Relaxed structures: P42/mnm MgH2(100) on P42/mnm SnO2(110)

5 cells of MgH2(100) on 3 of SnO2(110), with [012] along [1-11]; the film is strained by +0.9% and −4.0% in the plane and +1.5% along its normal. The learned potential PET-MAD placed the film on the substrate, for up to three pairs of terminations. DFT then relaxed up to 6 Å on each side of the interface, with the rest of the substrate held and the rest of the film rigid, and the same atoms of each slab alone.

The interface (90 H, 45 Mg, 72 O and 36 Sn atoms), relaxed in r2SCAN+rVV10:
243
Lattice="3.2048 6.7203 0 -6.4097 6.7203 0 0 0 53.76" pbc="T T F"
O -0.001 0 6.797
O -3.206 6.721 6.797
O -0.001 6.721 6.797
O -1.602 2.111 7.971
O -1.603 4.6 7.968
O 1.602 4.6 7.968
Sn -4.808 6.716 7.963
Sn -1.603 6.716 7.963
Sn 1.602 6.716 7.963
O -4.807 8.831 7.971
O -1.602 8.831 7.971
O -1.603 11.32 7.968
Sn -0.001 3.356 8.233
Sn -3.206 10.076 8.233
Sn -0.001 10.076 8.233
O -3.203 6.716 9.41
O 0.001 6.716 9.41
O -3.203 13.437 9.41
O 0 3.359 10.226
O -3.205 10.08 10.226
O 0 10.08 10.226
Sn -1.603 3.358 11.546
Sn 1.602 3.358 11.546
O -4.807 5.403 11.505
O -1.603 5.403 11.505
O 1.602 5.403 11.505
Sn -3.205 6.718 11.457
Sn 0 6.718 11.457
O -4.807 8.033 11.504
O -1.602 8.033 11.504
O 1.603 8.033 11.504
Sn -1.603 10.078 11.546
Sn -3.205 13.438 11.457
O -3.205 3.36 12.803
O 0 3.36 12.803
O -3.205 10.08 12.803
O 0 0 13.551
O -3.205 6.72 13.551
O 0 6.72 13.551
O -1.602 2.054 14.857
Sn -3.205 3.36 14.857
Sn 0 3.36 14.857
O -1.602 4.666 14.857
O 1.602 4.666 14.857
Sn -4.807 6.72 14.857
Sn -1.602 6.72 14.857
Sn 1.602 6.72 14.857
O -4.807 8.774 14.857
O -1.602 8.774 14.857
Sn -3.205 10.08 14.857
O -1.602 11.386 14.857
O 0 0 16.163
O -3.205 6.72 16.163
O 0 6.72 16.163
O -3.205 3.36 16.911
O 0 3.36 16.911
O -3.205 10.08 16.911
Sn 0 0 18.217
Sn -1.602 3.36 18.217
Sn 1.602 3.36 18.217
O -4.807 5.414 18.217
O -1.602 5.414 18.217
O 1.602 5.414 18.217
Sn -3.205 6.72 18.217
Sn 0 6.72 18.217
O -4.807 8.026 18.217
O -1.602 8.026 18.217
O 1.602 8.026 18.217
Sn -1.602 10.08 18.217
O -3.205 3.36 19.523
O 0 3.36 19.523
O -3.205 10.08 19.523
O 0 0 20.271
O -3.205 6.72 20.271
O 0 6.72 20.271
O 1.597 4.662 21.548
O -1.607 11.38 21.543
O -1.598 2.053 21.582
Sn -3.205 3.363 21.56
Sn 0.001 3.362 21.578
O -1.597 4.672 21.567
Sn -4.799 6.709 21.567
Sn -1.604 6.723 21.599
Sn 1.596 6.716 21.555
O -4.813 8.766 21.592
O -1.605 8.771 21.57
Sn -3.21 10.079 21.57
O -3.211 13.418 22.845
O -3.214 6.688 22.913
O 0.016 6.673 22.896
O -3.218 3.41 23.582
O 0.01 3.427 23.644
O -3.227 10.121 23.606
O -1.604 8.039 24.776
Sn -1.63 3.383 24.879
O -4.837 5.426 24.916
O 1.652 8.069 24.861
Sn -1.63 10.09 24.921
Sn -3.201 13.43 24.859
O 1.633 5.419 25.039
Sn -3.214 6.733 24.986
Sn 0.009 6.785 24.952
O -4.872 8.061 24.953
Sn -4.796 10.101 24.954
O -1.571 5.426 25.109
O -3.231 3.473 26.162
O 0.003 3.413 26.349
O -3.217 9.939 26.254
H 0.238 6.775 26.706
H 3.117 6.769 26.746
H -3.27 6.843 26.753
H -1.257 8.093 27.504
Mg 0.007 1.822 27.635
H -1.723 2.466 27.727
Mg -1.12 4.365 27.837
Mg -2.973 8.64 27.811
Mg 1.634 5.928 27.974
Mg -0.317 9.581 28.016
H -4.747 8.687 28.491
H -2.726 4.58 28.7
H -0.149 5.77 28.652
H -2.037 9.987 28.799
H 2.379 7.328 28.889
H 2.096 4.504 29.093
H -0.367 3.15 29.266
H -5.048 5.904 29.252
H -2.581 7.343 29.355
H 0.095 8.648 29.588
Mg -3.393 5.817 30.092
Mg -0.855 7.149 30.13
Mg -2.62 11.18 30.119
Mg 1.22 3.068 30.223
Mg -1.424 1.72 30.329
H -1.657 5.622 30.975
H 0.873 6.906 31.03
H -3.525 9.687 31.005
H 0.313 1.611 31.075
H -0.965 11.028 31.061
H 0.599 4.296 31.549
H -1.936 2.957 31.632
H -3.882 6.983 31.589
H -1.324 8.306 31.616
H -3.265 12.351 31.55
Mg -1.098 4.462 32.442
Mg -5.557 7.089 32.447
Mg -0.454 9.813 32.441
Mg 1.478 5.766 32.451
Mg -3.004 8.45 32.452
H -2.767 4.553 33.327
H -0.203 5.897 33.327
H 2.361 7.241 33.327
H -4.69 8.585 33.327
H -2.126 9.929 33.327
H -0.524 3.209 33.831
H 2.04 4.553 33.831
H -5.011 5.897 33.831
H -2.447 7.241 33.831
H 0.117 8.585 33.831
Mg -1.409 1.747 34.713
Mg 1.155 3.091 34.713
Mg -3.331 5.779 34.713
Mg -0.768 7.123 34.713
Mg -2.69 11.155 34.713
H 0.271 1.628 35.593
H -1.652 5.66 35.593
H 0.912 7.004 35.593
H -3.575 9.692 35.593
H -1.011 11.036 35.593
H -1.972 2.971 36.098
H 0.591 4.315 36.098
H -3.895 7.003 36.098
H -1.331 8.348 36.098
H -3.254 12.38 36.098
Mg -1.088 4.434 36.978
Mg 1.476 5.778 36.978
Mg -5.575 7.122 36.978
Mg -3.011 8.466 36.978
Mg -0.447 9.81 36.978
H -2.767 4.553 37.861
H -0.203 5.897 37.861
H 2.361 7.241 37.861
H -4.69 8.585 37.861
H -2.126 9.929 37.861
H -0.524 3.209 38.365
H 2.04 4.553 38.365
H -5.011 5.897 38.365
H -2.447 7.241 38.365
H 0.117 8.585 38.365
Mg -1.409 1.747 39.247
Mg 1.155 3.091 39.247
Mg -3.331 5.779 39.247
Mg -0.768 7.123 39.247
Mg -2.69 11.155 39.247
H 0.271 1.628 40.127
H -1.652 5.66 40.127
H 0.912 7.004 40.127
H -3.575 9.692 40.127
H -1.011 11.036 40.127
H -1.972 2.971 40.632
H 0.591 4.315 40.632
H -3.895 7.003 40.632
H -1.331 8.348 40.632
H -3.254 12.38 40.632
Mg -1.088 4.434 41.512
Mg 1.476 5.778 41.512
Mg -5.575 7.122 41.512
Mg -3.011 8.466 41.512
Mg -0.447 9.81 41.512
H -2.775 4.567 42.363
H -0.212 5.912 42.363
H 2.352 7.256 42.363
H -4.698 8.6 42.363
H -2.134 9.944 42.363
H -0.533 3.219 42.898
H 2.031 4.563 42.898
H -5.02 5.907 42.898
H -2.456 7.251 42.898
H 0.108 8.595 42.898
Mg -1.41 1.744 43.766
Mg 1.154 3.088 43.766
Mg -3.333 5.777 43.766
Mg -0.769 7.121 43.766
Mg -2.692 11.153 43.766
H 0.31 1.551 44.572
H -1.613 5.583 44.572
H 0.951 6.927 44.572
H -3.536 9.615 44.572
H -0.972 10.959 44.572
H -1.923 2.86 45.238
H 0.641 4.204 45.238
H -3.846 6.892 45.238
H -1.282 8.236 45.238
H -3.205 12.268 45.238
Mg -1.13 4.517 46.054
Mg 1.434 5.862 46.054
Mg -5.617 7.205 46.054
Mg -3.053 8.55 46.054
Mg -0.489 9.894 46.054
H -2.679 4.361 47.03
H -0.115 5.705 47.03
H 2.449 7.049 47.03
H -4.601 8.393 47.03
H -2.038 9.737 47.03

The strained slab of P42/mnm MgH2(100) alone (90 H and 45 Mg atoms), relaxed in r2SCAN+rVV10:
135
Lattice="3.2048 6.7203 0 -6.4097 6.7203 0 0 0 33.6" pbc="T T F"
H -2.077 3.149 6.746
H 0.493 4.477 6.753
H -3.993 7.168 6.753
H -1.432 8.516 6.752
H -3.349 12.539 6.755
Mg -1.067 4.35 7.728
Mg 1.5 5.688 7.728
Mg -5.552 7.034 7.729
Mg -2.989 8.38 7.729
Mg -0.427 9.727 7.728
H -2.835 4.658 8.542
H -0.271 6.004 8.533
H 2.292 7.348 8.532
H -4.757 8.691 8.538
H -2.194 10.036 8.539
H -0.575 3.265 9.19
H 1.988 4.61 9.194
H -5.062 5.955 9.194
H -2.499 7.298 9.192
H 0.066 8.642 9.189
Mg -1.425 1.736 10.008
Mg 1.139 3.08 10.011
Mg -3.348 5.769 10.013
Mg -0.784 7.113 10.009
Mg -2.707 11.145 10.012
H 0.262 1.602 10.869
H -1.66 5.636 10.871
H 0.903 6.979 10.868
H -3.584 9.667 10.871
H -1.02 11.012 10.873
H -1.985 2.948 11.409
H 0.579 4.292 11.411
H -3.908 6.98 11.411
H -1.344 8.324 11.41
H -3.267 12.356 11.412
Mg -1.105 4.423 12.274
Mg 1.458 5.768 12.274
Mg -5.592 7.112 12.274
Mg -3.028 8.456 12.274
Mg -0.464 9.799 12.274
H -2.788 4.55 13.15
H -0.224 5.894 13.15
H 2.34 7.238 13.15
H -4.71 8.582 13.15
H -2.147 9.926 13.15
H -0.545 3.206 13.655
H 2.019 4.55 13.655
H -5.031 5.894 13.655
H -2.467 7.238 13.655
H 0.096 8.582 13.655
Mg -1.429 1.744 14.536
Mg 1.135 3.088 14.536
Mg -3.352 5.776 14.536
Mg -0.788 7.12 14.536
Mg -2.711 11.152 14.536
H 0.251 1.625 15.417
H -1.672 5.657 15.417
H 0.891 7.001 15.417
H -3.595 9.689 15.417
H -1.031 11.033 15.417
H -1.993 2.968 15.922
H 0.571 4.312 15.922
H -3.916 7 15.922
H -1.352 8.345 15.922
H -3.275 12.377 15.922
Mg -1.108 4.431 16.802
Mg 1.456 5.775 16.802
Mg -5.595 7.119 16.802
Mg -3.031 8.463 16.802
Mg -0.467 9.807 16.802
H -2.788 4.55 17.684
H -0.224 5.894 17.684
H 2.34 7.238 17.684
H -4.71 8.582 17.684
H -2.147 9.926 17.684
H -0.545 3.206 18.188
H 2.019 4.55 18.188
H -5.031 5.894 18.188
H -2.467 7.238 18.188
H 0.096 8.582 18.188
Mg -1.429 1.744 19.07
Mg 1.135 3.088 19.07
Mg -3.352 5.776 19.07
Mg -0.788 7.12 19.07
Mg -2.711 11.152 19.07
H 0.251 1.625 19.951
H -1.672 5.657 19.951
H 0.891 7.001 19.951
H -3.595 9.689 19.951
H -1.031 11.033 19.951
H -1.993 2.968 20.455
H 0.571 4.312 20.455
H -3.916 7 20.455
H -1.352 8.345 20.455
H -3.275 12.377 20.455
Mg -1.108 4.431 21.336
Mg 1.456 5.775 21.336
Mg -5.595 7.119 21.336
Mg -3.031 8.463 21.336
Mg -0.467 9.807 21.336
H -2.796 4.565 22.186
H -0.232 5.909 22.186
H 2.332 7.253 22.186
H -4.719 8.597 22.186
H -2.155 9.941 22.186
H -0.553 3.216 22.721
H 2.011 4.56 22.721
H -5.04 5.904 22.721
H -2.476 7.248 22.721
H 0.088 8.592 22.721
Mg -1.43 1.742 23.59
Mg 1.134 3.086 23.59
Mg -3.353 5.774 23.59
Mg -0.789 7.118 23.59
Mg -2.712 11.15 23.59
H 0.29 1.548 24.395
H -1.633 5.58 24.395
H 0.931 6.924 24.395
H -3.556 9.612 24.395
H -0.992 10.957 24.395
H -1.943 2.857 25.062
H 0.621 4.201 25.062
H -3.866 6.889 25.062
H -1.302 8.233 25.062
H -3.225 12.265 25.062
Mg -1.15 4.514 25.877
Mg 1.413 5.859 25.877
Mg -5.637 7.203 25.877
Mg -3.073 8.547 25.877
Mg -0.509 9.891 25.877
H -2.699 4.358 26.854
H -0.135 5.702 26.854
H 2.429 7.046 26.854
H -4.622 8.39 26.854
H -2.058 9.734 26.854
